Relaxed surfaces of SiZr4N2B2 (P-6m2)

Miller indices refer to the conventional cell with roughly a = 3.2 Å, c = 12.9 Å. A slab's termination, or an adsorbate's site, needn't be the most stable one. Unless it was free, the lattice is the bulk crystal's, which may come from another functional.

A (11-20) slab with N2Zr2 beyond the crystal's formula (12 B, 14 N, 6 Si and 26 Zr atoms), relaxed in r2SCAN:
58
Lattice="5.5609 0 0 0 13.0445 0 0 0 26.2371" pbc="T T F"
N 3.908 3.657 7.652
Zr 5.49 4.883 7.698
Zr 4.616 2.277 9.011
N 0.846 3.467 9.037
Zr 2.753 4.786 9.133
Zr 4.798 10.741 9.058
B 4.635 6.435 9.227
Zr 2.616 8.241 9.15
N 0.926 9.6 9.185
B 0.879 6.47 9.266
Si 3.355 13.006 9.889
Si 0.149 13.012 10.367
Zr 1.769 2.145 10.626
N 3.662 3.357 10.641
N 3.697 9.63 10.608
B 3.677 6.507 10.741
Zr 5.524 8.232 10.715
Zr 1.835 10.879 10.673
Zr 5.524 4.759 10.797
B 1.83 6.509 10.764
Zr 4.594 11.016 12.247
Zr 4.554 2.006 12.256
N 0.899 3.275 12.336
Zr 2.761 4.724 12.326
B 0.9 6.508 12.344
B 4.601 6.517 12.339
Zr 2.765 8.287 12.296
N 0.912 9.714 12.344
Si 2.58 13.036 12.327
N 3.68 3.275 13.901
Zr 5.542 4.724 13.912
B 1.821 6.517 13.898
B 3.681 6.508 13.893
Zr 5.545 8.287 13.941
N 3.693 9.714 13.893
Si 5.361 13.036 13.91
Zr 1.774 2.006 13.981
Zr 1.813 11.016 13.99
Zr 2.743 4.759 15.44
B 0.896 6.507 15.496
B 4.61 6.509 15.473
Zr 2.743 8.232 15.522
Zr 4.55 2.145 15.611
N 0.881 3.357 15.596
N 0.917 9.63 15.629
Zr 4.615 10.879 15.564
Si 2.93 13.012 15.871
Si 0.574 13.006 16.348
B 1.855 6.435 17.01
B 3.66 6.47 16.971
Zr 5.533 4.786 17.104
Zr 5.397 8.241 17.087
N 3.707 9.6 17.052
Zr 1.835 2.277 17.226
N 3.627 3.467 17.2
Zr 2.017 10.741 17.179
Zr 2.71 4.883 18.539
N 1.127 3.657 18.585

A (11-20) slab (14 B, 14 N, 7 Si and 28 Zr atoms), relaxed in r2SCAN:
63
Lattice="5.5609 0 0 0 13.0445 0 0 0 24.6318" pbc="T T F"
Zr 2.03 2.256 7.472
Zr 5.385 4.876 7.533
Zr 5.385 8.169 7.533
Zr 2.03 10.789 7.472
N 3.711 3.411 7.572
B 1.815 6.522 7.603
B 3.588 6.522 7.641
N 3.711 9.634 7.572
Si 0.607 0 8.238
Si 2.962 0 8.762
Zr 4.642 2.16 9.029
N 0.93 3.398 8.966
N 0.93 9.647 8.966
Zr 4.642 10.885 9.029
Zr 2.729 4.791 9.102
Zr 2.729 8.254 9.102
B 0.864 6.522 9.153
B 4.584 6.522 9.173
Zr 1.845 2.036 10.642
Zr 1.845 11.008 10.642
Si 5.402 0 10.731
N 3.676 3.33 10.707
Zr 5.533 4.745 10.708
B 1.797 6.522 10.746
B 3.672 6.522 10.747
Zr 5.533 8.3 10.708
N 3.676 9.714 10.707
Si 2.696 0 12.316
Zr 4.62 2.106 12.316
N 0.938 3.309 12.316
Zr 2.752 4.736 12.316
B 0.888 6.522 12.316
B 4.595 6.522 12.316
Zr 2.752 8.308 12.316
N 0.938 9.736 12.316
Zr 4.62 10.939 12.316
Si 5.402 0 13.901
N 3.676 3.33 13.925
Zr 5.533 4.745 13.923
B 1.797 6.522 13.886
B 3.672 6.522 13.885
Zr 5.533 8.3 13.923
N 3.676 9.714 13.925
Zr 1.845 2.036 13.989
Zr 1.845 11.008 13.989
Zr 2.729 4.791 15.53
B 0.864 6.522 15.479
B 4.584 6.522 15.459
Zr 2.729 8.254 15.53
Zr 4.642 2.16 15.602
Zr 4.642 10.885 15.602
N 0.93 3.398 15.665
N 0.93 9.647 15.665
Si 2.962 0 15.87
Si 0.607 0 16.393
B 1.815 6.522 17.029
B 3.588 6.522 16.991
N 3.711 3.411 17.06
Zr 5.385 4.876 17.099
Zr 5.385 8.169 17.099
N 3.711 9.634 17.06
Zr 2.03 2.256 17.16
Zr 2.03 10.789 17.16

A (11-20) slab with N4Si2Zr6 beyond the crystal's formula (12 B, 16 N, 8 Si and 30 Zr atoms), relaxed in r2SCAN:
66
Lattice="5.5609 0 0 0 13.0445 0 0 0 26.2371" pbc="T T F"
Zr 2.044 10.728 7.475
N 3.898 3.696 7.615
Zr 5.521 4.868 7.646
Zr 5.421 8.301 7.607
N 3.701 9.473 7.595
Si 0.706 0.001 8.36
Zr 4.616 2.238 8.881
Si 2.997 12.992 8.878
N 0.853 3.498 9.025
N 0.946 9.625 9.019
Zr 4.622 10.879 9.043
Zr 2.77 4.772 9.114
B 4.642 6.519 9.184
B 0.893 6.553 9.21
Zr 2.756 8.231 9.174
Zr 1.766 2.035 10.473
N 3.639 3.314 10.607
Zr 1.803 11.008 10.597
Zr 5.524 4.774 10.747
Zr 5.546 8.285 10.743
N 3.668 9.689 10.711
Si 5.384 13.035 10.681
B 1.82 6.498 10.755
B 3.673 6.508 10.761
Si 2.653 0.02 12.259
Zr 4.579 2.106 12.263
N 0.885 3.286 12.284
Zr 2.731 4.722 12.307
B 0.889 6.504 12.336
B 4.593 6.52 12.337
Zr 2.746 8.278 12.317
N 0.888 9.709 12.318
Zr 4.599 10.94 12.312
Zr 5.512 4.722 13.93
B 1.813 6.52 13.9
B 3.669 6.504 13.901
Zr 5.526 8.278 13.921
N 3.668 9.709 13.919
Zr 1.819 10.94 13.925
Si 5.434 0.02 13.979
Zr 1.798 2.106 13.975
N 3.665 3.286 13.953
Zr 2.744 4.774 15.49
B 0.892 6.508 15.476
B 4.6 6.498 15.482
Zr 2.766 8.285 15.494
N 0.887 9.689 15.526
N 0.858 3.314 15.63
Zr 4.584 11.008 15.64
Si 2.604 13.035 15.556
Zr 4.546 2.035 15.764
B 3.673 6.553 17.027
Zr 5.55 4.772 17.123
B 1.862 6.519 17.053
Zr 5.536 8.231 17.063
N 3.633 3.498 17.212
N 3.726 9.625 17.219
Zr 1.841 10.879 17.194
Zr 1.835 2.238 17.356
Si 0.216 12.992 17.359
Si 3.487 0.001 17.878
N 1.117 3.696 18.622
Zr 2.741 4.868 18.591
Zr 2.641 8.301 18.63
N 0.921 9.473 18.642
Zr 4.825 10.728 18.762
